Relaxed surfaces of ZrMoN (P4/nmm)

Miller indices refer to the conventional cell with roughly a = 3.2 Å, c = 7.8 Å. A slab's termination, or an adsorbate's site, needn't be the most stable one. Unless it was free, the lattice is the bulk crystal's, which may come from another functional.

A (110) slab (10 Mo, 10 N and 10 Zr atoms), relaxed in r2SCAN:
30
Lattice="4.547 0 0 0 7.8118 0 0 0 24.0939" pbc="T T F"
N 0 1.079 7.43
N 2.273 6.733 7.43
Zr 2.273 1.124 7.59
Mo 0 3.225 7.628
Mo 2.273 4.587 7.628
Zr 0 6.688 7.59
N 2.273 1.04 9.748
N 0 6.772 9.748
Zr 0 1.263 9.805
Mo 2.273 3.246 9.762
Mo 0 4.566 9.762
Zr 2.273 6.549 9.805
N 0 1.038 12.047
Zr 2.273 1.22 12.047
Mo 0 3.243 12.047
Mo 2.273 4.569 12.047
Zr 0 6.591 12.047
N 2.273 6.773 12.047
N 2.273 1.04 14.346
Zr 0 1.263 14.289
Mo 2.273 3.246 14.332
Mo 0 4.566 14.332
Zr 2.273 6.549 14.289
N 0 6.772 14.346
Zr 2.273 1.124 16.504
Mo 0 3.225 16.466
Mo 2.273 4.587 16.466
Zr 0 6.688 16.504
N 0 1.079 16.664
N 2.273 6.733 16.664

A (211) slab (16 Mo, 16 N and 16 Zr atoms), relaxed in r2SCAN:
48
Lattice="7.1894 0 0 -2.8758 7.943 0 0 0 26.049" pbc="T T F"
Zr 3.358 1.816 7.672
N 0.493 7.711 7.958
Mo 5.36 4.175 8.07
N 5.383 2.006 8.189
Mo 0.281 5.631 8.4
Zr 2.546 7.751 8.753
Zr 0.283 2.272 9.015
Mo 2.502 4.466 9.252
N 0.316 0.089 9.359
N 2.519 2.245 9.565
Mo 4.66 5.891 9.724
Zr -0.426 7.941 10.042
Zr 4.663 2.62 10.36
N 4.679 0.314 10.717
Mo -0.353 4.686 10.66
N -0.352 2.514 11.066
Mo 1.802 6.094 11.124
Zr 6.829 0.273 11.563
Zr 1.81 2.829 11.725
N 1.795 0.598 12.143
Mo 3.956 4.943 12.074
N 3.965 2.773 12.481
Mo -1.074 6.386 12.559
Zr 3.944 0.538 12.899
Zr -1.068 3.106 13.15
Mo 1.074 5.201 13.49
N 6.1 0.871 13.568
N 1.081 3.046 13.906
Mo 3.233 6.644 13.975
Zr 1.066 0.815 14.324
Zr 3.236 3.372 14.486
Mo -1.802 5.493 14.925
N 3.228 1.131 14.983
N 5.386 3.33 15.332
Mo 0.353 6.901 15.389
Zr 5.402 1.024 15.689
Zr 0.426 3.646 16.007
Mo 2.529 5.696 16.325
N 0.357 1.399 16.484
N 2.56 3.555 16.69
Mo -2.502 7.121 16.797
Zr 2.592 1.372 17.034
Zr 4.643 3.836 17.296
Mo -0.281 5.957 17.649
N 4.682 1.638 17.86
Mo 1.83 7.412 17.979
N -0.493 3.876 18.091
Zr -0.482 1.828 18.377

A (210) slab (16 Mo, 16 N and 16 Zr atoms), relaxed in r2SCAN:
48
Lattice="7.1894 0 0 0 7.8118 0 0 0 25.7841" pbc="T T F"
N 0.527 1.114 7.534
Zr 0.543 6.829 7.596
Mo 0.427 3.223 7.696
N 2.531 6.768 8.17
Mo 2.417 4.534 8.314
Zr 2.545 1.247 8.361
N 4.653 1.096 8.941
Mo 4.67 3.25 9.015
Zr 4.588 6.71 9.022
N 6.818 6.795 9.543
Zr 6.786 1.267 9.622
Mo 6.829 4.603 9.623
N 1.81 1.054 10.378
Mo 1.777 3.246 10.383
Zr 1.782 6.564 10.414
Mo 3.974 4.561 11.058
N 3.961 6.776 11.074
Zr 3.957 1.271 11.181
N 6.111 1.057 11.811
Mo 6.116 3.245 11.816
Zr 6.121 6.604 11.784
Mo 1.077 4.576 12.532
N 1.084 6.781 12.529
Zr 1.068 1.242 12.553
Zr 3.246 6.57 13.231
N 3.229 1.031 13.255
Mo 3.237 3.236 13.252
Zr 5.382 1.208 14
Mo 5.387 4.566 13.968
N 5.392 6.755 13.973
Zr 0.357 6.54 14.603
N 0.353 1.036 14.71
Mo 0.339 3.251 14.726
Zr 2.531 1.248 15.37
Mo 2.536 4.566 15.401
N 2.504 6.758 15.406
N 4.685 1.017 16.241
Mo 4.674 3.209 16.161
Zr 4.717 6.545 16.162
Zr 6.915 1.101 16.762
Mo 6.833 4.562 16.769
N 6.85 6.715 16.843
Zr 1.768 6.565 17.423
Mo 1.896 3.277 17.47
N 1.783 1.044 17.614
Mo 3.886 4.589 18.089
Zr 3.771 0.982 18.188
N 3.787 6.698 18.25

A (322) slab (24 Mo, 24 N and 24 Zr atoms), relaxed in r2SCAN:
72
Lattice="8.4476 0 0 3.6712 10.9959 0 0 0 25.3988" pbc="T T F"
N 4.218 10.362 7.69
Zr 7.78 4.286 8.048
Zr 0.955 1.345 8.071
Mo 6.392 7.008 8.071
Mo 5.831 9.431 8.119
N 1.33 3.618 8.318
N 8.379 6.348 8.301
Mo 3.874 0.318 8.849
Zr 8.862 8.537 8.846
Mo 3.285 2.917 8.945
Zr 1.978 5.699 8.927
N 9.539 10.649 9.119
N 10.915 7.833 9.241
Zr 6.367 1.801 9.62
Mo 5.084 4.649 9.598
Zr 11.597 9.936 9.56
Mo 4.477 7.197 9.744
N 8.507 1.142 10.039
N 7.174 3.958 10.028
Zr 7.56 6.175 10.522
Mo 6.358 8.896 10.513
Mo 2.076 0.473 10.621
Zr 9.296 3.239 10.633
N 8.405 8.242 10.95
N 9.722 5.458 10.955
Mo 3.928 2.223 11.302
Mo 3.317 4.784 11.446
Zr 8.819 10.448 11.371
Zr 10.504 7.539 11.513
N 5.97 1.54 11.772
N 10.948 9.745 11.784
Zr 6.387 3.743 12.189
Mo 5.139 6.507 12.188
Zr 8.046 0.823 12.283
Mo 4.511 9.072 12.323
N 8.498 3.037 12.695
N 7.174 5.833 12.704
Zr 7.625 8.046 13.116
Mo 6.384 10.794 13.076
Mo 2.084 2.362 13.211
Zr 9.285 5.126 13.21
N 9.701 7.33 13.627
N 8.394 10.12 13.615
Zr 5.167 1.331 13.886
Mo 3.907 4.086 13.953
Zr 10.524 9.418 14.027
Mo 3.296 6.646 14.096
N 7.267 0.628 14.449
N 5.95 3.412 14.444
Zr 6.375 5.63 14.766
Mo 5.148 8.397 14.778
Zr 8.112 2.695 14.876
Mo 4.537 10.97 14.886
N 8.497 4.912 15.371
N 7.164 7.728 15.359
Mo 2.747 1.673 15.655
Mo 2.14 4.221 15.801
Zr 9.305 7.068 15.779
Zr 7.746 9.93 15.839
N 4.756 1.037 16.158
N 9.803 9.217 16.28
Zr 5.245 3.17 16.472
Mo 3.939 5.953 16.454
Mo 3.35 8.551 16.55
Zr 6.809 0.332 16.552
N 7.292 2.521 17.097
N 5.894 5.252 17.081
Mo 0.832 1.862 17.328
Zr 6.269 7.524 17.328
Mo 5.064 10.435 17.28
Zr 7.891 4.584 17.351
N 6.677 9.504 17.709

A (210) slab (32 Mo, 32 N and 32 Zr atoms), relaxed in r2SCAN:
96
Lattice="7.8118 0 0 0 14.3788 0 0 0 26.503" pbc="T T F"
N 1.094 0.158 7.53
Zr 6.813 0.143 7.607
Mo 3.226 0.237 7.697
N 6.731 5.249 8.227
N 6.744 12.545 8.192
Zr 1.022 5.241 8.302
Mo 4.524 12.639 8.346
Mo 4.604 5.328 8.393
Zr 1.212 12.527 8.38
N 1.072 3.284 8.9
N 1.059 10.385 8.905
Zr 6.609 3.242 9.03
Mo 3.307 3.343 8.98
Mo 3.224 10.445 9.093
Zr 6.655 10.464 9.059
N 6.795 1.05 9.563
Zr 1.267 1.11 9.607
Mo 4.592 1.055 9.625
N 6.717 8.334 9.637
Mo 4.558 8.304 9.72
Zr 1.117 8.367 9.747
N 1.029 6.127 10.255
Mo 3.217 6.129 10.341
Zr 6.553 6.176 10.313
N 1.042 13.285 10.38
Mo 3.236 13.305 10.401
Zr 6.556 13.306 10.434
N 6.769 3.944 11.061
Zr 1.266 3.956 11.119
Mo 4.569 3.96 11.057
Mo 4.562 11.148 11.116
N 6.766 11.138 11.11
Zr 1.258 11.148 11.185
N 1.061 1.797 11.794
Mo 3.247 1.793 11.799
Zr 6.605 1.769 11.815
N 1.031 8.985 11.811
Mo 3.248 8.965 11.795
Zr 6.542 9.008 11.863
Zr 1.207 6.829 12.514
Mo 4.572 6.827 12.506
N 6.761 6.824 12.489
Zr 1.237 14.023 12.542
Mo 4.574 14.024 12.567
N 6.776 14.026 12.571
N 1.033 4.667 13.228
Mo 3.237 4.677 13.233
Zr 6.577 4.66 13.228
N 1.033 11.869 13.275
Mo 3.237 11.858 13.27
Zr 6.577 11.875 13.275
Mo 4.574 2.512 13.936
N 6.776 2.51 13.932
Zr 1.237 2.513 13.961
Zr 1.207 9.706 13.989
Mo 4.572 9.709 13.997
N 6.761 9.711 14.014
Zr 6.542 7.528 14.64
N 1.061 0.36 14.709
Mo 3.247 0.363 14.704
Zr 6.605 0.388 14.688
N 1.031 7.551 14.692
Mo 3.248 7.571 14.708
Zr 1.258 5.387 15.318
Mo 4.562 5.388 15.387
N 6.766 5.397 15.393
Zr 1.266 12.58 15.384
Mo 4.569 12.576 15.446
N 6.769 12.592 15.442
Mo 3.236 3.23 16.102
Zr 6.556 3.23 16.069
N 1.042 3.25 16.123
N 1.029 10.408 16.248
Mo 3.217 10.407 16.162
Zr 6.553 10.36 16.19
Zr 1.117 8.169 16.756
Mo 4.558 8.231 16.783
Zr 1.267 1.046 16.896
Mo 4.592 1.102 16.878
N 6.795 1.107 16.94
N 6.717 8.202 16.866
Mo 3.224 6.09 17.41
Zr 6.655 6.072 17.444
Mo 3.307 13.192 17.523
Zr 6.609 13.294 17.473
N 1.059 6.15 17.598
N 1.072 13.252 17.603
Zr 1.212 4.008 18.123
Mo 4.604 11.208 18.11
Mo 4.524 3.896 18.157
Zr 1.022 11.294 18.201
N 6.744 3.991 18.311
N 6.731 11.287 18.276
Mo 3.226 1.919 18.806
Zr 6.813 2.014 18.896
N 1.094 1.999 18.973

A (312) slab (22 Mo, 22 N and 22 Zr atoms), relaxed in r2SCAN:
66
Lattice="9.0387 0 0 4.464 9.08 0 0 0 26.44" pbc="T T F"
Zr 7.636 7.696 7.699
N 5.856 6.768 8.145
Mo 10.687 7.18 8.227
N 8.793 6.129 8.476
Zr 2.105 1.556 8.647
Mo 3.921 6.06 8.696
Mo 5.143 0.836 9.036
N 9.332 0.689 9.159
Zr 6.877 5.132 9.204
N 7.617 8.944 9.45
Zr 10.015 4.592 9.573
Mo 11.878 8.9 9.576
Mo 3.969 3.722 9.95
N 8.116 3.57 10.073
Zr 5.633 7.975 10.091
N 2.05 2.741 10.424
Mo 6.235 2.57 10.548
Zr 8.974 7.386 10.484
Mo 11.844 6.556 10.904
Zr 9.116 1.81 11.04
N 6.977 6.329 11.015
Zr 3.353 1.092 11.428
N 9.944 5.569 11.489
Mo 5.066 5.385 11.572
Mo 6.248 0.302 11.905
N 1.378 0.132 12.004
Zr 7.957 4.584 12.136
Zr 2.219 3.946 12.425
N 8.8 8.403 12.474
Mo 12.996 8.257 12.576
Mo 5.083 3.135 12.883
N 9.273 2.981 12.995
Zr 6.82 7.43 13.054
N 3.197 2.163 13.445
Zr 10.114 6.794 13.386
Mo 7.387 2.009 13.557
Mo 3.938 5.967 13.864
Zr 1.212 1.198 14.015
N 8.134 5.821 13.966
Zr 4.513 0.56 14.303
N 11.091 5.012 14.436
Mo 6.221 4.842 14.535
Mo 11.868 8.839 14.868
Zr 9.117 4.052 15.012
N 6.99 8.655 14.951
Zr 3.354 3.334 15.4
N 9.957 7.895 15.425
Mo 5.09 7.668 15.536
Mo 6.235 2.574 15.892
N 1.381 2.403 16.016
Zr 7.96 6.838 15.956
Zr 11.301 6.25 16.349
N 4.354 1.574 16.367
Mo 8.501 1.422 16.49
Zr 2.455 0.552 16.867
Mo 5.056 5.324 16.864
N 9.317 5.28 16.99
Zr 5.592 0.012 17.236
N 3.138 4.455 17.281
Mo 7.327 4.308 17.404
Mo 13.013 8.164 17.744
Zr 10.365 3.588 17.793
N 8.141 8.095 17.964
Mo 6.247 7.044 18.213
N 11.077 7.456 18.295
Zr 9.298 6.528 18.741

A (311) slab (22 Mo, 22 N and 22 Zr atoms), relaxed in r2SCAN:
66
Lattice="8.4476 0 0 3.6712 9.4814 0 0 0 25.9212" pbc="T T F"
Mo 7.64 7.296 7.742
N 9.622 6.796 7.817
Zr 7.82 1.985 7.956
N 1.334 1.248 8.1
Zr 3.143 6.053 8.176
Mo 3.225 0.242 8.419
Mo 6.302 4.709 8.609
N 8.362 3.77 8.789
Zr 10.018 8.624 8.9
N 3.67 7.793 9.09
Zr 2.001 2.979 9.187
Mo 5.719 7.03 9.38
Mo 5.098 1.796 9.499
N 7.194 1.081 9.746
Zr 8.804 5.809 9.744
N 2.514 5.048 9.967
Zr 0.828 0.162 10.076
Mo 4.538 4.249 10.271
Mo 7.579 8.499 10.522
N 9.613 7.723 10.818
Zr 7.577 3.057 10.853
N 1.284 2.234 11.066
Zr 3.277 6.891 11.174
Mo 3.33 1.447 11.35
Mo 6.368 5.714 11.53
Zr 6.392 0.27 11.814
N 8.398 4.922 11.821
Zr 2.062 4.124 12.117
N 3.716 8.922 12.089
Mo 5.749 8.137 12.384
Mo 5.147 2.918 12.54
N 7.195 2.127 12.822
Zr 8.817 6.941 12.806
Zr 0.854 1.308 13.115
N 2.477 6.121 13.099
Mo 4.524 5.33 13.381
Mo 3.922 0.112 13.537
Zr 7.609 4.125 13.804
N 9.626 8.808 13.832
N 9.721 3.326 14.1
Zr 3.28 7.979 14.107
Mo 3.303 2.535 14.391
Mo 6.341 6.802 14.571
Zr 6.395 1.358 14.747
N 8.387 6.015 14.855
N 8.506 0.526 15.103
Zr 2.094 5.191 15.068
Mo 5.763 9.231 15.4
Mo 5.133 4 15.65
Zr 8.844 8.086 15.845
N 7.157 3.2 15.954
Zr 9.315 2.439 16.177
N 10.925 7.168 16.175
Mo 4.573 6.453 16.422
Mo 3.952 1.219 16.541
Zr 7.67 5.269 16.734
N 6.002 0.456 16.832
Zr 11.772 9.106 17.021
N 9.757 4.478 17.133
Mo 3.369 3.539 17.312
Mo 6.446 8.006 17.503
Zr 6.529 2.195 17.745
N 8.337 7.001 17.821
Zr 10.299 6.264 17.966
N 8.497 1.452 18.104
Mo 2.032 0.952 18.18

A (310) slab (22 Mo, 22 N and 22 Zr atoms), relaxed in r2SCAN:
66
Lattice="7.8118 0 0 0 10.1673 0 0 0 25.1673" pbc="T T F"
N 6.733 3.687 7.544
N 1.079 8.77 7.544
Zr 1.025 3.699 7.631
Zr 6.787 8.783 7.631
Mo 4.6 3.606 7.694
Mo 3.212 8.69 7.694
N 6.749 0.462 8.496
N 1.063 5.545 8.496
Mo 4.508 0.397 8.565
Zr 1.218 0.465 8.633
Mo 3.304 5.48 8.565
Zr 6.593 5.549 8.633
N 1.019 2.57 9.445
N 6.793 7.654 9.445
Mo 3.217 2.546 9.514
Zr 6.547 2.491 9.491
Zr 1.265 7.575 9.491
Mo 4.594 7.629 9.514
Mo 4.562 4.574 10.538
N 6.762 4.575 10.547
N 1.049 9.659 10.547
Mo 3.25 9.658 10.538
Zr 1.256 4.561 10.604
Zr 6.556 9.645 10.604
Zr 1.212 1.547 11.584
Mo 4.567 1.525 11.574
N 6.756 1.526 11.56
N 1.056 6.61 11.56
Mo 3.245 6.609 11.574
Zr 6.599 6.631 11.584
N 1.016 3.559 12.584
Mo 3.228 3.559 12.584
Zr 6.557 3.559 12.584
Zr 1.254 8.642 12.584
Mo 4.584 8.642 12.584
N 6.796 8.642 12.584
N 1.056 0.507 13.607
Mo 3.245 0.508 13.593
Zr 6.599 0.486 13.583
Zr 1.212 5.57 13.583
Mo 4.567 5.592 13.593
N 6.756 5.591 13.607
Mo 4.562 2.543 14.629
N 6.762 2.542 14.62
Zr 1.256 2.556 14.563
N 1.049 7.626 14.62
Mo 3.25 7.626 14.629
Zr 6.556 7.64 14.563
N 1.019 4.547 15.722
Mo 3.217 4.572 15.653
Zr 6.547 4.626 15.677
N 6.793 9.63 15.722
Zr 1.265 9.71 15.677
Mo 4.594 9.655 15.653
Zr 6.593 1.568 16.534
Zr 1.218 6.652 16.534
Mo 3.304 1.637 16.602
Mo 4.508 6.72 16.602
N 1.063 1.572 16.671
N 6.749 6.655 16.671
Zr 1.025 3.418 17.537
Mo 4.6 3.511 17.473
Zr 6.787 8.501 17.537
Mo 3.212 8.594 17.473
N 6.733 3.43 17.623
N 1.079 8.514 17.623

A (322) slab (24 Mo, 24 N and 24 Zr atoms), relaxed in r2SCAN:
72
Lattice="8.4476 0 0 3.6712 10.9959 0 0 0 25.4659" pbc="T T F"
N 9.873 8.921 7.624
Zr 10.198 10.915 8.029
Mo 5.149 2.725 8.14
Zr 3.265 8.202 8.085
Mo 4.711 5.154 8.182
N 7.154 2.113 8.323
N 3.81 10.291 8.381
Zr 7.662 4.239 8.894
Mo 6.309 6.971 8.88
Zr 0.726 1.425 8.963
Mo 5.745 9.641 9.014
N 8.335 6.329 9.19
N 1.251 3.555 9.266
Zr 8.854 8.49 9.466
Mo 3.87 0.376 9.644
Mo 3.233 2.915 9.79
Zr 1.957 5.606 9.762
N 9.606 10.646 10.042
N 10.954 7.855 10.069
Mo 5.154 4.605 10.516
Zr 6.332 1.876 10.558
Mo 4.514 7.174 10.622
Zr 11.746 9.959 10.676
N 8.483 1.169 10.999
N 7.191 3.944 10.981
Mo 6.382 8.93 11.327
Zr 7.592 6.165 11.421
Mo 2.09 0.497 11.487
Zr 9.286 3.23 11.549
N 9.713 5.457 11.833
N 8.414 8.241 11.777
Mo 3.919 2.222 12.231
Zr 8.827 10.431 12.224
Zr 10.489 7.546 12.305
Mo 3.289 4.784 12.384
N 5.953 1.53 12.724
N 10.942 9.751 12.742
Mo 5.159 6.497 13.082
Zr 8.069 0.851 13.242
Zr 6.406 3.735 13.161
Mo 4.529 9.06 13.235
N 7.182 5.824 13.633
N 8.481 3.04 13.689
Zr 7.609 8.052 13.917
Zr 9.303 5.117 14.045
Mo 6.357 10.784 13.979
Mo 2.065 2.352 14.139
N 9.704 7.337 14.484
N 8.412 10.112 14.467
Zr 5.149 1.322 14.79
Mo 3.933 4.107 14.844
Zr 10.563 9.406 14.907
Mo 3.294 6.676 14.95
N 7.289 0.635 15.424
N 5.941 3.426 15.397
Zr 6.491 5.675 15.704
Mo 5.215 8.367 15.676
Mo 4.577 10.906 15.822
Zr 8.042 2.792 16
N 7.196 7.727 16.2
N 8.56 4.952 16.276
Mo 2.702 1.64 16.451
Zr 7.722 9.856 16.503
Mo 2.138 4.31 16.586
Zr 9.233 7.042 16.572
N 4.638 0.99 17.085
N 9.741 9.168 17.142
Mo 3.736 6.128 17.284
Mo 3.298 8.556 17.326
Zr 6.697 0.367 17.437
Zr 5.183 3.08 17.381
N 7.022 2.361 17.842
